Relaxed structures: amorphous Co63Si19P18

A learned potential made each cell by melting and quenching, and DFT then relaxed it at 0 K.

A cell of the glass, with its volume free (Co62P18Si19), relaxed in r2SCAN:
99
Lattice="10.2731 0 0 0 10.2731 0 0 0 10.2731" pbc="T T T"
Si 3.928 6.941 0.033
Si 7.428 9.22 0.105
Co 9.491 2.568 0.244
Co 5.743 5.383 0.22
Co 4.937 2.705 0.298
Co 1.681 7.144 0.362
Co 8.411 4.927 0.505
Co 7.129 1.349 0.557
Co 9.329 10.22 0.563
Co 3.148 4.866 0.744
Co 3.326 9.135 0.689
Co 5.698 8.045 0.785
Si 1.705 0.53 0.98
Co 1.481 2.78 1.106
P 6.932 3.474 1.06
Si 7.513 6.827 1.368
P 0.398 8.631 1.383
Si 4.755 0.741 1.479
Co 9.863 6.518 1.685
P 10.069 4.254 1.83
P 8.591 1.134 2.202
Si 4.811 4.089 2.256
Co 4.643 6.332 2.335
Si 2.382 6.434 2.389
Co 6.561 9.964 2.436
P 4.599 8.745 2.493
Co 8.677 8.762 2.474
Co 6.952 4.989 2.669
Co 0.245 0.081 2.763
Co 6.731 2.219 2.943
Co 1.831 4.219 2.932
Co 2.742 10.129 2.987
Co 4.082 2.184 3.134
Co 10.058 2.525 3.145
P 1.937 1.973 3.217
Co 6.565 7.595 3.26
Co 0.769 7.809 3.444
Si 8.794 6.899 3.649
Co 9.879 4.928 3.974
Co 3.481 7.711 4.086
Si 8.012 3.579 4.34
Co 8.431 0.718 4.384
Co 3.556 5.068 4.352
P 5.481 6.126 4.375
Co 4.804 9.954 4.395
Co 5.731 3.874 4.507
P 7.024 9.304 4.519
Si 1.498 5.986 4.693
P 5.543 1.73 4.771
Si 10.005 9.275 4.776
Co 1.182 0.878 4.875
Co 7.526 5.772 5.05
P 2.794 9.646 5.202
Co 1.721 3.6 5.328
Co 9.719 2.742 5.531
Co 3.488 1.552 5.739
Co 9.762 7.022 5.669
Co 6.01 7.82 5.823
Co 1.819 7.841 5.92
Co 6.358 0.287 6.23
P 3.726 3.746 6.322
Co 8.225 8.987 6.333
Si 10.108 4.869 6.357
Si 7.862 1.894 6.527
Co 5.279 5.349 6.456
Si 3.937 7.325 6.458
Co 9.749 0.377 6.671
Co 5.681 2.773 6.786
Co 2.584 5.575 6.754
Si 1.264 1.966 6.862
Co 7.852 4.209 6.861
Si 7.931 6.804 7.055
Co 4.405 9.483 7.143
Co 1.916 10.109 7.141
P 0.321 8.585 7.23
Co 9.46 2.428 7.996
Co 1.243 3.937 7.986
Co 0.389 6.465 8.032
Si 6.587 8.786 8
Co 3.867 1.797 8.193
P 6.371 5.211 8.331
Co 5.129 7.077 8.372
Co 2.641 7.795 8.374
Co 7.696 0.426 8.471
Co 4.073 4.442 8.542
P 5.969 1.725 8.673
Si 9.283 4.45 8.714
Co 9.128 8.543 8.741
P 9.86 0.536 8.912
P 2.278 5.681 8.981
Si 3.175 10.081 8.986
Co 1.485 1.561 9.083
Co 7.211 3.386 9.156
Co 7.35 6.951 9.314
Co 1.092 9.356 9.621
Co 5.369 10.186 9.616
P 2.906 3.01 9.764
P 9.472 6.727 9.856
Co 0.591 4.977 10.195

A cell of the glass, with its volume free (Co64P18Si19), relaxed in r2SCAN:
101
Lattice="10.3413 0 0 0 10.3413 0 0 0 10.3413" pbc="T T T"
Co 4.363 4.082 0.068
Co 2.894 8.624 0.066
Si 10.202 1.623 0.235
Co 2.44 1.994 0.178
Co 0.59 3.791 0.21
Co 2.284 5.805 0.251
Co 9.847 9.514 0.579
Co 10.213 6.052 0.664
Co 7.214 8.593 0.913
Si 1.665 0.053 1.236
Co 8.009 1.498 1.207
Si 1.055 7.867 1.192
Si 8.844 4.022 1.307
Si 8.02 6.42 1.287
P 4.848 8.485 1.296
Co 5.876 0.173 1.513
P 4.054 5.491 1.594
P 4.002 1.527 1.734
Co 5.786 2.71 1.833
Co 2.682 3.784 1.919
Co 5.842 6.657 1.926
P 0.515 2.875 2.225
Co 3.047 7.366 2.227
P 8.414 9.891 2.34
Si 1.417 5.612 2.42
Co 9.374 7.883 2.355
Co 10.149 0.841 2.514
Co 3.681 9.825 2.631
Co 7.266 4.805 2.818
Co 2.205 1.651 3.019
Co 9.639 5.515 3.139
Co 1.274 9.189 3.058
Co 8.931 2.926 3.343
Co 6.923 1.175 3.475
Co 4.82 4.925 3.529
P 6.783 6.73 3.839
Co 7.175 8.9 3.822
P 6.27 3.219 3.948
Co 4.889 7.822 3.923
P 5.353 10 4.01
Co 4.482 1.675 4.119
P 3.208 3.581 4.086
Co 1.107 3.926 4.056
Si 0.396 7.323 4.161
P 2.831 8.382 4.228
Co 9.603 9.337 4.374
Co 2.532 6.102 4.459
Si 0.891 0.682 4.606
Si 8.724 1.001 4.753
Si 8.966 4.486 5.016
Co 8.595 6.955 4.958
Co 6.763 5.194 5.407
P 4.592 5.924 5.478
Co 2.408 2.292 5.647
Co 4.842 3.646 5.644
Co 7.553 2.783 5.709
Co 1.388 9.022 5.708
Co 10.189 2.319 5.832
Co 0.407 5.704 5.77
Co 3.6 0.014 5.908
Co 6.221 0.257 5.903
Si 8.031 9.061 5.91
Co 6.256 7.591 6.072
Co 3.632 7.708 6.157
P 1.195 3.886 6.611
P 4.798 1.768 6.739
Co 9.673 0.035 6.893
Co 2.907 5.243 6.875
Si 1.507 0.551 6.976
Si 1.541 7.177 7.003
Co 9.713 7.835 6.965
Co 9.274 4.147 7.262
Si 5.058 9.157 7.256
P 8.754 2.016 7.443
Co 7.917 6.313 7.372
Si 6.916 4.167 7.544
Co 5.226 5.828 7.619
Co 2.801 9.061 7.956
Co 7.373 9.214 8.045
Co 3.039 1.718 8.073
Co 6.675 1.907 8.086
Co 4.749 3.512 8.148
Co 0.564 2.517 8.369
Co 0.94 5.32 8.43
Si 3.151 6.8 8.627
Si 6.383 7.399 8.817
P 9.575 9.152 8.757
Si 2.557 3.847 9.029
Co 8.749 0.741 9.138
Si 9.136 5.265 9.193
Co 0.853 7.751 9.233
Co 1.118 0.088 9.267
P 3.343 0.162 9.494
Co 8.45 3.174 9.556
Co 8.596 7.396 9.597
Co 5.205 9.269 9.579
P 6.768 0.39 9.79
Co 6.8 5.328 9.755
Co 4.895 1.578 9.974
P 6.358 3.199 10.07
Co 4.681 6.708 10.141

A cell of the glass, with its volume free (Co62P18Si19), relaxed in r2SCAN:
99
Lattice="10.2757 0 0 0 10.2757 0 0 0 10.2757" pbc="T T T"
Co 2.471 4.659 0.075
Co 6.198 1.54 0.254
Si 8.803 4.404 0.301
Co 2.253 7.341 0.523
Co 2.215 9.822 0.505
P 6.41 3.598 0.645
Si 7.181 7.973 0.56
Si 0.04 8.282 0.632
Co 2.01 2.046 0.712
Co 8.811 6.578 1.131
Co 4.936 7.461 1.116
P 8.13 0.464 1.185
Co 4.751 4.83 1.198
Co 0.1 0.447 1.357
P 0.058 2.73 1.353
Co 4.133 0.915 1.496
Co 8.114 2.596 1.647
Si 0.872 5.871 1.596
P 3.6 3.143 1.702
Co 6.382 9.735 1.765
Si 3.322 8.663 2.236
Co 7.183 4.955 2.35
Co 1.663 3.836 2.412
Co 9.534 4.523 2.452
Co 8.932 8.977 2.478
P 2.191 0.464 2.573
Co 5.636 2.627 2.591
Co 3.025 6.2 2.556
Co 6.941 7.441 2.797
Co 0.982 8.039 2.87
Si 5.23 5.792 3.128
Si 9.045 6.71 3.388
Co 8.014 0.79 3.512
P 7.834 3.165 3.646
Co 4.734 0.276 3.727
Co 3.266 2.27 3.672
Co 0.376 0.299 3.822
P 6.509 9.323 3.835
Co 9.954 2.622 3.877
Co 0.929 5.556 3.901
Co 4.687 7.944 3.856
Si 2.975 4.464 4.194
Co 2.619 9.39 4.451
Co 6.28 4.178 4.609
Si 2.479 7.097 4.645
P 5.202 2.225 4.773
P 1.572 1.903 4.944
Co 8.727 4.911 4.852
Si 6.764 6.43 4.89
Co 8.115 8.537 4.944
P 0.511 8.93 5.07
Co 4.365 5.755 5.302
P 0.392 4.032 5.353
Co 10.174 6.954 5.407
Si 8.969 0.432 5.547
Co 6.477 0.454 5.595
P 4.484 9.509 5.647
Co 8.174 2.607 5.856
Co 3.534 1.341 6.074
Co 1.93 5.368 6.261
Co 5.686 7.824 6.285
Co 1.043 0.407 6.381
Co 1.882 8.107 6.645
Si 7.213 4.642 6.659
Co 8.114 6.752 6.727
Co 5.762 2.895 6.76
Si 3.755 3.846 6.762
P 3.81 7.078 6.893
Co 9.585 8.95 6.923
Co 1.523 2.918 7.07
Co 9.636 4.532 7.28
Si 7.373 8.932 7.356
Co 7.979 0.929 7.569
Si 0.117 6.913 7.634
Co 5.203 9.901 7.711
Si 2.717 10.035 7.712
P 9.713 2.223 7.778
Co 5.172 5.454 7.779
P 1.399 4.777 8.329
P 5.924 1.529 8.38
Co 2.565 6.475 8.5
Si 8.177 5.772 8.68
Co 7.468 3.476 8.754
Co 6.039 7.638 8.834
Co 1.152 1.011 8.902
Co 1.077 8.64 8.934
Si 9.512 9.979 8.928
P 2.68 2.791 9.025
Co 4.833 3.411 9.1
Co 8.774 7.867 9.145
Co 3.59 8.486 9.101
Co 3.8 0.948 9.316
Co 0.331 3.358 9.494
Co 7.229 9.892 9.528
Co 0.169 5.966 9.654
Co 8.944 1.635 9.808
P 4.267 6.097 9.798
Co 6.61 5.66 10.203
Si 5.075 9.587 10.261

A cell of the glass, with its volume free (Co64P18Si19), relaxed in r2SCAN:
101
Lattice="10.3647 0 0 0 10.3647 0 0 0 10.3647" pbc="T T T"
Co 7.308 10.12 0.016
P 1.859 8.966 0.091
Co 2.563 6.935 0.26
Si 1.14 1.981 0.381
Co 4.991 7.21 0.95
P 9.241 6.548 0.957
Co 9.032 1.497 1.136
Co 10.28 3.804 1.132
P 9.157 9.649 1.132
Co 7.959 4.334 1.169
Si 5.574 9.415 1.386
Co 5.488 3.971 1.455
Si 3.643 5.202 1.45
P 1.316 5.451 1.513
Co 7.543 8.047 1.707
Co 0.912 10.082 1.731
Co 3.367 9.202 1.75
Co 4.79 1.272 1.912
Co 2.968 3.015 2.034
Co 0.88 7.442 2.017
Si 6.508 6.021 2.101
Si 7.096 2.334 2.172
Co 7.232 0.058 2.637
Co 0.753 1.933 2.57
Si 2.698 0.768 2.947
Co 8.683 5.972 2.923
Si 3.325 7.377 2.978
Co 9.038 3.224 3.139
Co 9.46 8.988 3.174
P 0.692 3.915 3.278
Si 9.256 0.936 3.396
Co 5.537 8.257 3.351
Si 4.951 3.102 3.491
Co 6.895 4.323 3.468
Co 4.701 5.563 3.49
Co 2.125 5.46 3.633
P 1.165 8.637 3.792
P 7.871 7.754 3.895
Co 2.283 2.827 4.374
Co 3.167 9.333 4.384
Co 0.841 0.32 4.528
Co 6.912 1.895 4.457
Co 10.236 6.98 4.546
P 6.05 10.121 4.511
Co 4.328 1.236 4.554
P 8.253 3.905 5.049
P 3.489 4.559 5.11
Co 8.387 10.162 5.145
Co 3.51 6.941 5.235
Co 9.462 2.088 5.335
Co 0.074 4.448 5.298
Co 5.649 4.139 5.515
Co 7.879 5.999 5.499
P 5.635 6.354 5.642
Co 6.717 8.292 5.632
Si 1.561 6.093 5.989
Co 1.135 8.532 6.027
Si 9.042 8.248 6.123
Co 2.545 0.636 6.191
Si 1.122 2.514 6.31
Si 5.492 1.901 6.386
Co 4.961 10.054 6.409
Co 3.464 2.926 6.57
Si 3.218 8.785 6.638
Co 7.409 2.974 6.809
P 8.387 1.132 6.875
Co 0.223 0.386 6.997
Co 3.826 5.384 7.159
Co 10.081 6.556 7.176
Co 4.952 7.604 7.295
Si 8.691 4.8 7.366
Co 9.731 2.803 7.749
Co 1.263 4.541 7.737
Co 6.402 5.292 7.719
Co 7.669 7.302 7.743
P 6.435 9.128 7.751
Co 2.152 7.161 7.974
Co 8.482 9.744 7.994
Si 3.812 0.971 8.118
Si 0.074 8.528 8.247
Co 6.291 0.87 8.288
Co 5.353 3.206 8.278
Co 2.01 9.75 8.333
Co 1.808 2.054 8.537
P 3.208 3.856 8.518
P 4.117 7.075 9.16
Si 8.564 1.582 9.252
P 10.092 4.151 9.358
Co 8.446 5.73 9.417
Co 5.029 9.143 9.427
Co 0.461 6.374 9.574
Co 0.041 0.06 9.709
Co 4.552 5.106 9.737
P 6.638 4.414 9.77
Si 6.771 7.651 9.865
Co 8.938 8.187 9.929
P 5.125 0.853 10.161
Co 1.941 4.233 10.206
Co 2.94 0.503 10.311
Co 6.699 2.308 10.336
Co 3.99 2.756 10.31
